Relaxed crystal structures

Ga7AlO12 (P-1), relaxed in HSE06:
{"group": "P-1", "cell": {"a": 7.483, "b": 7.603, "c": 8.366, "alpha": 72.75, "beta": 75.36, "gamma": 67.36}, "sites": [["Ga", "2i", 0.0274, 0.2909, 0.2882], ["Ga", "2i", 0.093, 0.0895, 0.7048], ["Ga", "2i", 0.1641, 0.659, 0.0443], ["Ga", "2i", 0.2259, 0.4577, 0.4614], ["Ga", "2i", 0.2769, 0.0414, 0.0368], ["Ga", "2i", 0.3423, 0.8431, 0.4547], ["Ga", "2i", 0.4109, 0.4117, 0.7968], ["Al", "2i", 0.4709, 0.2099, 0.2102], ["O", "2i", 0.0384, 0.3102, 0.5269], ["O", "2i", 0.0506, 0.2743, 0.0567], ["O", "2i", 0.1233, 0.8836, 0.6176], ["O", "2i", 0.1252, 0.8673, 0.1319], ["O", "2i", 0.1979, 0.4738, 0.6945], ["O", "2i", 0.22, 0.4359, 0.2192], ["O", "2i", 0.2931, 0.0621, 0.2756], ["O", "2i", 0.309, 0.0176, 0.8056], ["O", "2i", 0.3748, 0.6342, 0.3693], ["O", "2i", 0.3807, 0.6224, 0.8784], ["O", "2i", 0.4503, 0.2245, 0.4351], ["O", "2i", 0.4612, 0.1936, 0.9777]]}

LaGaO3 (Pnma), relaxed in HSEsol:
{"group": "Pnma", "cell": {"a": 5.451, "b": 7.705, "c": 5.469}, "sites": [["La", "4c", 0.0232, 0.25, 0.4941], ["Ga", "4a", 0, 0, 0], ["O", "4c", -0.0096, 0.25, 0.93], ["O", "8d", 0.2248, 0.5376, 0.7254]]}

Ga8O5(BO4)(BO3)3 (Cm), relaxed in HSE06:
{"group": "Cm", "cell": {"a": 15.17, "b": 5.73, "c": 10.854, "beta": 133.94}, "sites": [["Ga", "2a", 0, 0, 0], ["Ga", "2a", 0.0124, 0, 0.5537], ["Ga", "2a", 0.1469, 0, 0.4551], ["Ga", "2a", 0.8181, 0, 0.1632], ["Ga", "4b", 0.2413, 0.249, 0.322], ["Ga", "4b", 0.2443, 0.2473, 0.8298], ["B", "2a", 0.2047, 0, 0.0425], ["B", "2a", 0.4907, 0, 0.0356], ["B", "2a", 0.4902, 0, 0.5959], ["B", "2a", 0.7269, 0, 0.559], ["O", "2a", 0.0742, 0, 0.9262], ["O", "2a", 0.1269, 0, 0.2443], ["O", "2a", 0.1921, 0, 0.6715], ["O", "2a", 0.2461, 0, 0.953], ["O", "2a", 0.365, 0, 0.4764], ["O", "2a", 0.613, 0, 0.1727], ["O", "2a", 0.7487, 0, 0.7037], ["O", "2a", 0.7845, 0, 0.9673], ["O", "2a", 0.8476, 0, 0.4227], ["O", "2a", 0.9872, 0, 0.3551], ["O", "4b", 0.0565, 0.2955, 0.6577], ["O", "4b", 0.216, 0.293, 0.4844], ["O", "4b", 0.258, 0.2127, 0.1609], ["O", "4b", 0.4258, 0.208, 0.9636]]}

Ga2O3 (R-3c), relaxed in HSE06:
{"group": "R-3c", "cell": {"a": 4.981, "c": 13.441}, "sites": [["Ga", "12c", 0, 0, 0.1446], ["O", "18e", 0.3036, 0, 0.25]]}

La3NdGa4O12 (Pm), relaxed in HSE06:
{"group": "Pm", "cell": {"a": 5.512, "b": 7.766, "c": 5.484, "beta": 90.12}, "sites": [["La", "1a", 0, 0, 0], ["La", "1a", 0.4975, 0, 0.4852], ["La", "1b", 0.5606, 0.5, 0.5001], ["Nd", "1b", 0.0691, 0.5, 0.9835], ["Ga", "2c", 0.0286, 0.2514, 0.4927], ["Ga", "2c", 0.5309, 0.251, 0.9935], ["O", "1a", 0.0414, 0, 0.565], ["O", "1a", 0.5425, 0, 0.9204], ["O", "1b", 0.0159, 0.5, 0.4128], ["O", "1b", 0.5106, 0.5, 0.0658], ["O", "2c", 0.2468, 0.2123, 0.2118], ["O", "2c", 0.3085, 0.291, 0.7147], ["O", "2c", 0.7456, 0.211, 0.2762], ["O", "2c", 0.8136, 0.2925, 0.7772]]}

AcGaO3 (Pm-3m), relaxed in HSE06:
{"group": "Pm-3m", "cell": {"a": 3.934}, "sites": [["Ga", "1a", 0, 0, 0], ["Ac", "1b", 0.5, 0.5, 0.5], ["O", "3d", 0.5, 0, 0]]}
